Relaxed structures from a DFT study of SiH3(NiPr2) adsorbed on amorphous Al2O3 with 7.2 F per nm²

They can include metastable forms and reference structures, such as a clean host or a free molecule. Learned potentials proposed many of the starting structures, and made any amorphous part.

A slab (Al36C6F8H23NO53Si), relaxed in r2SCAN+rVV10 with the first 52 atoms held:
128
Lattice="10.3634 0 0 -0.0736 10.699 0 0 0 32" pbc="T T F"
H 0.559 4.656 5
H 9.607 0.713 5.199
H 5.632 10.403 5.731
O 0.467 5.129 5.829
O 9.748 10.666 5.761
H 9.216 6.821 6.071
O 5.081 10.394 6.52
H 5.85 3.325 6.611
H 1.074 0.032 6.696
O 8.667 6.339 6.703
O 9.895 2.857 6.856
O 7.309 9.059 6.923
O 7.394 1.112 7.008
O 5.21 2.731 7.013
O 2.407 3.369 7.13
Al 9.449 4.684 7.081
Al 1.776 5.05 7.104
O 2.843 6.349 7.106
Al 8.641 10.293 7.097
O 1.708 0.529 7.281
Al 1.059 2.227 7.485
Al 5.694 1.061 7.626
O 7.882 4.029 7.639
O 9.609 8.793 7.656
Al 8.473 2.212 7.85
Al 5.698 9.097 7.78
Al 8.071 7.673 7.858
O 3.776 9.044 8.201
Al 3.864 3.176 8.336
O 0.419 4.942 8.326
O 9.387 0.712 8.424
Al 3.141 7.388 8.432
O 4.031 1.361 8.509
O 6.329 7.542 8.528
Al 2.936 10.63 8.5
O 5.972 10.427 8.972
Al 6.879 4.149 9.114
O 0.801 2.328 9.245
O 5.134 4.168 9.174
Al 10.305 8.272 9.16
O 1.593 7.613 9.329
O 9.011 7.104 9.36
O 7.605 2.534 9.503
O 2.728 4.054 9.619
Al 0.226 0.58 9.739
O 4.096 6.629 9.674
Al 0.954 4.024 9.782
O 1.936 10.629 9.955
O 7.274 5.504 10.122
Al 5.875 6.843 10.183
O 9.971 9.604 10.252
Al 4.009 4.947 10.604
Al 8.885 5.922 10.68
Al 5.889 10.096 10.688
O 10.065 4.575 10.885
Al 2.001 7.247 11.041
Al 8.125 1.856 11.052
O 9.803 1.275 11.229
O 6.325 8.373 11.229
O 6.999 0.581 11.475
O 2.475 5.624 11.524
O 5.214 5.71 11.656
O 0.33 7.458 11.654
Al 2.594 10.445 11.684
O 4.452 10.572 11.659
Al 10.079 9.146 11.906
O 2.774 8.547 11.98
O 8.036 3.245 12.139
O 2.278 1.453 12.325
O 5.203 2.521 12.332
O 8.626 5.931 12.452
O 0.9 10.195 12.594
Al 9.495 4.318 12.732
Al 0.431 1.21 12.754
Al 5.735 0.707 12.936
O 8.832 8.53 12.94
F 0.347 3.004 13.01
Al 7.05 8.461 12.977
Al 3.594 2.342 13.067
Al 6.627 3.19 13.224
Al 2.237 5.224 13.262
Al 9.921 6.945 13.294
Al 5.135 5.966 13.389
O 0.526 5.43 13.48
O 3.165 3.869 13.638
Al 2.727 8.143 13.717
O 6.586 9.992 13.676
O 3.444 6.528 13.82
O 6.472 7.057 13.897
F 4.248 1.026 14.059
O 9.495 1.14 14.056
O 6.806 1.685 14.095
O 6.133 4.651 14.063
F 1.032 7.873 14.15
O 8.657 4.104 14.463
Al 7.892 0.372 14.656
Al 7.564 5.625 14.669
F 3.393 9.264 14.711
F 8.98 6.728 14.8
Al 9.385 2.609 15.131
F 8.181 9.874 15.776
F 0.434 2.968 15.918
H 4.619 5.999 15.94
H 5.768 3.622 15.959
F 8.285 1.764 16.154
H 5.735 8.11 16.436
H 8.279 7.633 16.548
H 9.823 5.515 16.619
N 7.153 5.877 16.73
Si 5.546 6.707 16.841
C 5.935 3.664 17.029
H 8.05 4.008 17.094
C 8.217 6.853 17.303
H 6.106 2.647 17.378
C 7.14 4.507 17.433
C 9.587 6.193 17.438
H -0.023 6.982 17.431
H 5.023 4.03 17.508
H 5.011 6.607 18.216
H 9.695 5.645 18.373
H 6.926 8.184 18.475
C 7.839 7.596 18.584
H 8.637 8.32 18.761
C 7.181 4.545 18.958
H 7.111 3.513 19.303
H 8.098 4.96 19.361
H 6.331 5.088 19.373
H 7.751 6.968 19.465

A slab (Al36C6F8H23NO53Si), relaxed in r2SCAN+rVV10 with the first 52 atoms held:
128
Lattice="10.3634 0 0 -0.0736 10.699 0 0 0 32" pbc="T T F"
H 0.559 4.656 5
H 9.607 0.713 5.199
H 5.632 10.403 5.731
O 0.467 5.129 5.829
O 9.748 10.666 5.761
H 9.216 6.821 6.071
O 5.081 10.394 6.52
H 5.85 3.325 6.611
H 1.074 0.032 6.696
O 8.667 6.339 6.703
O 9.895 2.857 6.856
O 7.309 9.059 6.923
O 7.394 1.112 7.008
O 5.21 2.731 7.013
O 2.407 3.369 7.13
Al 9.449 4.684 7.081
Al 1.776 5.05 7.104
O 2.843 6.349 7.106
Al 8.641 10.293 7.097
O 1.708 0.529 7.281
Al 1.059 2.227 7.485
Al 5.694 1.061 7.626
O 7.882 4.029 7.639
O 9.609 8.793 7.656
Al 8.473 2.212 7.85
Al 5.698 9.097 7.78
Al 8.071 7.673 7.858
O 3.776 9.044 8.201
Al 3.864 3.176 8.336
O 0.419 4.942 8.326
O 9.387 0.712 8.424
Al 3.141 7.388 8.432
O 4.031 1.361 8.509
O 6.329 7.542 8.528
Al 2.936 10.63 8.5
O 5.972 10.427 8.972
Al 6.879 4.149 9.114
O 0.801 2.328 9.245
O 5.134 4.168 9.174
Al 10.305 8.272 9.16
O 1.593 7.613 9.329
O 9.011 7.104 9.36
O 7.605 2.534 9.503
O 2.728 4.054 9.619
Al 0.226 0.58 9.739
O 4.096 6.629 9.674
Al 0.954 4.024 9.782
O 1.936 10.629 9.955
O 7.274 5.504 10.122
Al 5.875 6.843 10.183
O 9.971 9.604 10.252
Al 4.009 4.947 10.604
Al 8.885 5.922 10.68
Al 5.889 10.096 10.689
O 10.065 4.575 10.884
Al 2.001 7.248 11.041
Al 8.126 1.857 11.053
O 9.803 1.275 11.23
O 6.325 8.374 11.229
O 7 0.581 11.476
O 2.475 5.625 11.523
O 5.215 5.709 11.656
O 0.33 7.459 11.654
Al 2.595 10.446 11.685
O 4.453 10.573 11.66
Al 10.08 9.147 11.906
O 2.775 8.548 11.98
O 8.036 3.246 12.14
O 2.279 1.454 12.325
O 5.205 2.522 12.332
O 8.627 5.932 12.451
O 0.9 10.196 12.594
Al 9.496 4.32 12.732
Al 0.432 1.212 12.753
Al 5.736 0.707 12.936
O 8.833 8.531 12.941
F 0.349 3.006 13.009
Al 7.05 8.462 12.978
Al 3.596 2.344 13.067
Al 6.628 3.192 13.225
Al 2.238 5.226 13.262
Al 9.922 6.946 13.293
Al 5.135 5.964 13.39
O 0.527 5.431 13.479
O 3.168 3.872 13.636
Al 2.727 8.145 13.716
O 6.589 9.993 13.676
O 3.445 6.53 13.822
O 6.472 7.057 13.897
F 4.249 1.028 14.06
O 9.498 1.143 14.057
O 6.807 1.687 14.096
O 6.133 4.65 14.068
F 1.032 7.874 14.15
O 8.658 4.107 14.464
Al 7.894 0.376 14.656
Al 7.564 5.627 14.671
F 3.39 9.269 14.708
F 8.982 6.728 14.799
Al 9.388 2.614 15.133
F 8.184 9.881 15.778
F 0.437 2.975 15.919
H 4.616 5.916 15.945
H 5.876 3.567 15.992
F 8.29 1.768 16.155
H 5.649 8.072 16.412
H 8.223 7.685 16.509
H 9.831 5.606 16.658
N 7.154 5.898 16.731
Si 5.517 6.668 16.836
C 6.024 3.648 17.063
H 8.125 4.072 17.127
C 8.183 6.923 17.283
H 6.22 2.647 17.445
C 9.575 6.316 17.443
H 10.3 7.13 17.392
H 5.093 3.998 17.516
C 7.195 4.541 17.456
H 4.989 6.566 18.213
H 9.705 5.821 18.405
H 6.844 8.242 18.415
C 7.773 7.684 18.543
H 8.548 8.435 18.709
C 7.233 4.608 18.981
H 7.211 3.58 19.346
H 6.359 5.12 19.386
H 8.129 5.073 19.376
H 7.696 7.073 19.438

A slab (Al36C6F8H23NO53Si), relaxed in r2SCAN+rVV10 with the first 52 atoms held:
128
Lattice="10.3634 0 0 -0.0736 10.699 0 0 0 32" pbc="T T F"
H 0.559 4.656 5
H 9.607 0.713 5.199
H 5.632 10.403 5.731
O 0.467 5.129 5.829
O 9.748 10.666 5.761
H 9.216 6.821 6.071
O 5.081 10.394 6.52
H 5.85 3.325 6.611
H 1.074 0.032 6.696
O 8.667 6.339 6.703
O 9.895 2.857 6.856
O 7.309 9.059 6.923
O 7.394 1.112 7.008
O 5.21 2.731 7.013
O 2.407 3.369 7.13
Al 9.449 4.684 7.081
Al 1.776 5.05 7.104
O 2.843 6.349 7.106
Al 8.641 10.293 7.097
O 1.708 0.529 7.281
Al 1.059 2.227 7.485
Al 5.694 1.061 7.626
O 7.882 4.029 7.639
O 9.609 8.793 7.656
Al 8.473 2.212 7.85
Al 5.698 9.097 7.78
Al 8.071 7.673 7.858
O 3.776 9.044 8.201
Al 3.864 3.176 8.336
O 0.419 4.942 8.326
O 9.387 0.712 8.424
Al 3.141 7.388 8.432
O 4.031 1.361 8.509
O 6.329 7.542 8.528
Al 2.936 10.63 8.5
O 5.972 10.427 8.972
Al 6.879 4.149 9.114
O 0.801 2.328 9.245
O 5.134 4.168 9.174
Al 10.305 8.272 9.16
O 1.593 7.613 9.329
O 9.011 7.104 9.36
O 7.605 2.534 9.503
O 2.728 4.054 9.619
Al 0.226 0.58 9.739
O 4.096 6.629 9.674
Al 0.954 4.024 9.782
O 1.936 10.629 9.955
O 7.274 5.504 10.122
Al 5.875 6.843 10.183
O 9.971 9.604 10.252
Al 4.009 4.947 10.604
Al 8.884 5.926 10.689
Al 5.889 10.101 10.686
O 10.07 4.584 10.889
Al 2.001 7.243 11.042
Al 8.126 1.861 11.056
O 9.806 1.28 11.225
O 6.325 8.377 11.215
O 7.003 0.58 11.474
O 2.485 5.627 11.542
O 5.218 5.702 11.651
O 0.332 7.452 11.66
Al 2.6 10.446 11.685
O 4.455 10.575 11.659
Al 10.089 9.145 11.903
O 2.782 8.538 11.98
O 8.035 3.251 12.143
O 2.291 1.456 12.325
O 5.214 2.527 12.349
O 8.63 5.926 12.471
O 0.909 10.197 12.585
Al 0.445 1.218 12.742
Al 9.501 4.313 12.739
Al 5.743 0.71 12.937
O 8.834 8.53 12.925
F 0.368 3.015 12.99
Al 7.054 8.463 12.95
Al 3.603 2.344 13.078
Al 6.639 3.192 13.253
Al 2.238 5.224 13.281
Al 9.92 6.952 13.312
Al 5.141 5.956 13.378
O 0.525 5.435 13.504
O 3.165 3.868 13.651
Al 2.731 8.14 13.715
O 6.578 9.982 13.669
O 6.483 7.048 13.841
O 3.462 6.527 13.86
O 9.51 1.146 14.028
F 4.26 1.028 14.067
O 6.83 1.669 14.09
O 6.121 4.648 14.098
F 1.037 7.874 14.152
O 8.645 4.09 14.468
Al 7.923 0.34 14.633
Al 7.562 5.651 14.645
F 3.356 9.302 14.689
F 8.963 6.765 14.827
Al 9.357 2.581 15.142
F 8.284 9.767 15.648
F 0.4 2.934 15.942
H 5.204 6.043 15.871
H 6.447 8.346 15.913
F 8.293 1.601 16.115
H 4.734 8.299 16.271
H 9.808 5.503 16.514
H 6.106 3.384 16.575
C 5.714 7.976 16.622
N 7.116 5.828 16.7
C 5.702 6.459 16.75
H 8.222 7.612 16.881
H 8.451 3.649 17.263
Si 7.078 4.15 17.373
C 9.56 6.028 17.433
C 8.172 6.678 17.44
H 10.294 6.825 17.564
H 5.893 8.464 17.579
H 3.87 6.545 17.819
H 4.603 4.957 17.918
C 4.825 6.026 17.924
H 9.68 5.329 18.262
H 6.71 4.137 18.804
H 5.243 6.291 18.893
C 7.823 7 18.891
H 6.922 7.595 19.004
H 8.65 7.583 19.301
H 7.729 6.099 19.499

A slab (Al36C6F8H23NO53Si), relaxed in r2SCAN+rVV10 with the first 52 atoms held:
128
Lattice="10.3634 0 0 -0.0736 10.699 0 0 0 32" pbc="T T F"
H 0.559 4.656 5
H 9.607 0.713 5.199
H 5.632 10.403 5.731
O 0.467 5.129 5.829
O 9.748 10.666 5.761
H 9.216 6.821 6.071
O 5.081 10.394 6.52
H 5.85 3.325 6.611
H 1.074 0.032 6.696
O 8.667 6.339 6.703
O 9.895 2.857 6.856
O 7.309 9.059 6.923
O 7.394 1.112 7.008
O 5.21 2.731 7.013
O 2.407 3.369 7.13
Al 9.449 4.684 7.081
Al 1.776 5.05 7.104
O 2.843 6.349 7.106
Al 8.641 10.293 7.097
O 1.708 0.529 7.281
Al 1.059 2.227 7.485
Al 5.694 1.061 7.626
O 7.882 4.029 7.639
O 9.609 8.793 7.656
Al 8.473 2.212 7.85
Al 5.698 9.097 7.78
Al 8.071 7.673 7.858
O 3.776 9.044 8.201
Al 3.864 3.176 8.336
O 0.419 4.942 8.326
O 9.387 0.712 8.424
Al 3.141 7.388 8.432
O 4.031 1.361 8.509
O 6.329 7.542 8.528
Al 2.936 10.63 8.5
O 5.972 10.427 8.972
Al 6.879 4.149 9.114
O 0.801 2.328 9.245
O 5.134 4.168 9.174
Al 10.305 8.272 9.16
O 1.593 7.613 9.329
O 9.011 7.104 9.36
O 7.605 2.534 9.503
O 2.728 4.054 9.619
Al 0.226 0.58 9.739
O 4.096 6.629 9.674
Al 0.954 4.024 9.782
O 1.936 10.629 9.955
O 7.274 5.504 10.122
Al 5.875 6.843 10.183
O 9.971 9.604 10.252
Al 4.009 4.947 10.604
Al 8.883 5.935 10.691
Al 5.898 10.1 10.688
O 10.068 4.595 10.883
Al 1.995 7.245 11.047
Al 8.132 1.857 11.05
O 9.813 1.282 11.217
O 6.335 8.376 11.217
O 7.022 0.567 11.483
O 2.477 5.627 11.536
O 5.218 5.699 11.643
O 0.331 7.452 11.672
Al 2.61 10.438 11.684
O 4.47 10.565 11.672
Al 10.091 9.142 11.909
O 2.783 8.535 11.992
O 8.044 3.249 12.129
O 2.315 1.449 12.322
O 5.252 2.498 12.368
O 8.629 5.937 12.473
O 0.914 10.202 12.579
Al 0.47 1.231 12.721
Al 9.499 4.323 12.723
F 0.391 3.037 12.938
Al 5.771 0.7 12.957
Al 7.059 8.456 12.954
O 8.843 8.524 12.95
Al 3.632 2.332 13.074
Al 6.676 3.182 13.268
Al 2.229 5.213 13.271
Al 9.909 6.952 13.343
Al 5.122 5.94 13.367
O 0.52 5.437 13.513
O 3.19 3.87 13.607
Al 2.734 8.13 13.729
O 6.623 9.979 13.691
O 6.469 7.037 13.825
O 3.45 6.511 13.854
O 9.54 1.184 13.999
F 4.276 1.017 14.08
O 6.863 1.664 14.119
O 6.101 4.633 14.085
F 1.035 7.879 14.168
O 8.625 4.086 14.438
Al 7.99 0.358 14.611
Al 7.516 5.644 14.658
F 3.422 9.238 14.726
F 8.941 6.721 14.89
Al 9.424 2.618 15.109
F 8.469 9.852 15.632
F 0.521 2.998 15.794
H 5.107 6.661 15.777
H 7.05 8.356 15.961
F 8.424 1.69 16.158
H 4.662 4.191 16.348
H 5.421 8.912 16.295
H 6.825 3.102 16.409
H 9.456 4.914 16.536
N 6.795 5.773 16.643
C 6.214 8.249 16.642
C 5.671 6.837 16.694
Si 5.996 4.166 16.971
H 8.384 7.025 17.195
C 9.021 5.018 17.527
C 7.956 6.102 17.59
H 3.892 7.475 17.64
H 6.542 8.599 17.622
H 4.114 5.748 17.821
C 4.642 6.702 17.82
H 8.643 4.045 17.858
H 9.837 5.286 18.198
H 5.863 3.98 18.433
H 5.056 6.87 18.81
C 7.575 6.352 19.047
H 6.973 7.245 19.179
H 7.057 5.504 19.494
H 8.501 6.504 19.604

A slab (Al36C6F8H23NO53Si), relaxed in r2SCAN+rVV10 with the first 52 atoms held:
128
Lattice="10.3634 0 0 -0.0736 10.699 0 0 0 32" pbc="T T F"
H 0.559 4.656 5
H 9.607 0.713 5.199
H 5.632 10.403 5.731
O 0.467 5.129 5.829
O 9.748 10.666 5.761
H 9.216 6.821 6.071
O 5.081 10.394 6.52
H 5.85 3.325 6.611
H 1.074 0.032 6.696
O 8.667 6.339 6.703
O 9.895 2.857 6.856
O 7.309 9.059 6.923
O 7.394 1.112 7.008
O 5.21 2.731 7.013
O 2.407 3.369 7.13
Al 9.449 4.684 7.081
Al 1.776 5.05 7.104
O 2.843 6.349 7.106
Al 8.641 10.293 7.097
O 1.708 0.529 7.281
Al 1.059 2.227 7.485
Al 5.694 1.061 7.626
O 7.882 4.029 7.639
O 9.609 8.793 7.656
Al 8.473 2.212 7.85
Al 5.698 9.097 7.78
Al 8.071 7.673 7.858
O 3.776 9.044 8.201
Al 3.864 3.176 8.336
O 0.419 4.942 8.326
O 9.387 0.712 8.424
Al 3.141 7.388 8.432
O 4.031 1.361 8.509
O 6.329 7.542 8.528
Al 2.936 10.63 8.5
O 5.972 10.427 8.972
Al 6.879 4.149 9.114
O 0.801 2.328 9.245
O 5.134 4.168 9.174
Al 10.305 8.272 9.16
O 1.593 7.613 9.329
O 9.011 7.104 9.36
O 7.605 2.534 9.503
O 2.728 4.054 9.619
Al 0.226 0.58 9.739
O 4.096 6.629 9.674
Al 0.954 4.024 9.782
O 1.936 10.629 9.955
O 7.274 5.504 10.122
Al 5.875 6.843 10.183
O 9.971 9.604 10.252
Al 4.009 4.947 10.604
Al 8.878 5.943 10.707
Al 5.89 10.094 10.682
O 10.066 4.604 10.89
Al 8.13 1.842 11.044
Al 1.988 7.234 11.041
O 9.809 1.268 11.226
O 6.342 8.38 11.207
O 7.007 0.566 11.47
O 2.479 5.619 11.528
O 5.213 5.714 11.645
O 0.306 7.429 11.655
Al 2.598 10.43 11.682
O 4.456 10.552 11.659
Al 10.077 9.135 11.902
O 2.767 8.531 11.974
O 8.047 3.24 12.112
O 2.294 1.428 12.325
O 5.207 2.497 12.304
O 8.612 5.898 12.532
O 0.9 10.178 12.589
Al 9.556 4.274 12.713
Al 0.444 1.197 12.75
Al 5.738 0.693 12.937
F 0.423 2.999 12.935
O 8.84 8.511 12.941
Al 7.056 8.492 12.953
Al 3.606 2.328 13.055
Al 6.629 3.163 13.193
Al 2.262 5.222 13.27
Al 5.139 5.96 13.383
Al 9.969 6.96 13.357
O 0.551 5.43 13.474
O 3.197 3.865 13.618
Al 2.763 8.143 13.714
O 6.588 9.995 13.679
O 3.471 6.527 13.827
O 6.492 7.058 13.795
O 9.509 1.165 14.037
O 6.172 4.646 13.992
F 4.26 1.028 14.06
O 6.811 1.68 14.079
F 1.063 7.877 14.152
Al 7.676 5.646 14.28
O 8.723 4.085 14.4
Al 7.907 0.392 14.663
F 3.428 9.288 14.674
F 9.007 6.729 14.861
Al 9.401 2.615 15.138
F 8.238 9.881 15.736
F 0.497 2.916 15.865
H 2.304 6.241 15.964
H 5.873 8.093 16.006
F 8.283 1.78 16.136
H 7.268 5.793 16.077
H 3.797 4.222 16.157
H 1.535 4.792 16.621
H 6.29 3.716 16.743
C 2.287 5.558 16.812
C 3.63 4.873 17.022
N 4.78 5.83 17.038
H 3.669 7.592 17.002
Si 6.338 5.146 17.098
C 5.721 8.111 17.084
H 5.515 9.143 17.37
C 4.563 7.217 17.509
H 6.66 7.833 17.574
H 1.975 6.129 17.689
H 2.761 3.25 18.147
C 3.563 3.982 18.263
H 7.138 5.378 18.327
H 4.494 3.43 18.412
C 4.336 7.309 19.017
H 3.366 4.566 19.163
H 3.459 6.746 19.333
H 4.19 8.351 19.311
H 5.204 6.923 19.559
